Relaxed surfaces of CaAu4Cd2 (I4/mmm)

Miller indices refer to the conventional cell with roughly a = 7.2 Å, c = 5.6 Å. A slab's termination, or an adsorbate's site, needn't be the most stable one. Unless it was free, the lattice is the bulk crystal's, which may come from another functional.

A (110) slab (8 Au, 2 Ca and 4 Cd atoms), relaxed in RPBE with the first 7 atoms held:
14
Lattice="5.7042 0 0 2.8521 5.1692 0 0 0 23.3318" pbc="T T F"
Au 0 0 6.432
Cd 1.426 2.585 6.826
Cd 4.278 2.585 6.826
Au 2.852 0 7.243
Ca 0 0 9.403
Au 2.852 2.027 9.403
Au 5.704 3.143 9.403
Au 2.852 0 11.457
Cd 1.426 2.585 11.962
Cd 4.278 2.585 11.962
Au 0 0 12.622
Ca 2.852 0 14.451
Au 5.704 2.135 14.652
Au 2.852 3.035 14.652

A (110) slab with O added as an adsorbate (8 Au, 2 Ca, 4 Cd and 1 O atoms), relaxed in RPBE with the first 7 atoms held:
15
Lattice="5.7042 0 0 2.8521 5.1692 0 0 0 23.3318" pbc="T T F"
Au 0 0 6.432
Cd 1.426 2.585 6.826
Cd 4.278 2.585 6.826
Au 2.852 0 7.243
Ca 0 0 9.403
Au 2.852 2.027 9.403
Au 5.704 3.143 9.403
Au 5.656 5.152 11.451
Cd 1.422 2.554 11.917
Cd 4.314 2.516 11.96
Au 8.512 5.106 12.592
Au 3.02 2.906 14.43
Ca 5.536 5.003 14.637
Au 5.555 1.957 14.762
O 1.692 1.466 15.583

A (110) slab with O added as an adsorbate (8 Au, 2 Ca, 4 Cd and 1 O atoms), relaxed in RPBE with the first 7 atoms held:
15
Lattice="5.7042 0 0 2.8521 5.1692 0 0 0 23.3318" pbc="T T F"
Au 0 0 6.432
Cd 1.426 2.585 6.826
Cd 4.278 2.585 6.826
Au 2.852 0 7.243
Ca 0 0 9.403
Au 2.852 2.027 9.403
Au 5.704 3.143 9.403
Au 5.704 5.145 11.458
Cd 1.417 2.513 11.945
Cd 4.287 2.513 11.945
Au 2.852 5.019 12.636
Au 5.704 1.962 14.435
Au 2.852 3.06 14.542
Ca 5.704 5.036 14.798
O 2.852 1.609 15.946

A (110) slab with OH added as an adsorbate (8 Au, 2 Ca, 4 Cd, 1 H and 1 O atoms), relaxed in RPBE with the first 7 atoms held:
16
Lattice="5.7042 0 0 2.8521 5.1692 0 0 0 23.3318" pbc="T T F"
Au 0 0 6.432
Cd 1.426 2.585 6.826
Cd 4.278 2.585 6.826
Au 2.852 0 7.243
Ca 0 0 9.403
Au 2.852 2.027 9.403
Au 5.704 3.143 9.403
Au 5.626 5.132 11.493
Cd 4.338 2.461 11.794
Cd 1.449 2.582 12.156
Au 5.651 0.036 12.669
Au 3.372 3.052 14.37
Ca 5.798 5.053 14.679
Au 5.591 1.783 15.177
O 1.649 0.766 16.198
H 1.839 1.289 16.99

A (110) slab with OH added as an adsorbate (8 Au, 2 Ca, 4 Cd, 1 H and 1 O atoms), relaxed in RPBE with the first 7 atoms held:
16
Lattice="5.7042 0 0 2.8521 5.1692 0 0 0 23.3318" pbc="T T F"
Au 0 0 6.432
Cd 1.426 2.585 6.826
Cd 4.278 2.585 6.826
Au 2.852 0 7.243
Ca 0 0 9.403
Au 2.852 2.027 9.403
Au 5.704 3.143 9.403
Au 2.852 0 11.537
Cd 1.426 2.585 11.923
Cd 4.278 2.585 11.923
Au 0 0 12.516
Au 5.704 2.164 14.473
Au 2.852 3.005 14.473
Ca 2.852 0 15.173
O 2.852 0 17.144
H 2.852 0 18.107

A (110) slab with OH added as an adsorbate (8 Au, 2 Ca, 4 Cd, 1 H and 1 O atoms), relaxed in RPBE with the first 7 atoms held:
16
Lattice="5.7042 0 0 2.8521 5.1692 0 0 0 23.3318" pbc="T T F"
Au 0 0 6.432
Cd 1.426 2.585 6.826
Cd 4.278 2.585 6.826
Au 2.852 0 7.243
Ca 0 0 9.403
Au 2.852 2.027 9.403
Au 5.704 3.143 9.403
Au 2.825 0 11.468
Cd 1.436 2.598 11.969
Cd 4.288 2.571 11.969
Au 5.679 0 12.49
Au 5.746 2.127 14.528
Au 2.894 3.042 14.528
Ca 2.727 0 14.677
O 1.184 0 16.098
H 0.752 0 16.961
